Relaxed crystal structures

Pb2Bi (Immm), relaxed in r2SCAN:
{"group": "Immm", "cell": {"a": 3.519, "b": 10.615, "c": 5.054}, "sites": [["Bi", "2a", 0, 0, 0], ["Pb", "4g", 0, 0.3337, 0]]}

TlPbBi2 (P4/mmm), relaxed in r2SCAN:
{"group": "P4/mmm", "cell": {"a": 4.896, "c": 5.271}, "sites": [["Tl", "1a", 0, 0, 0], ["Pb", "1c", 0.5, 0.5, 0], ["Bi", "2e", 0, 0.5, 0.5]]}
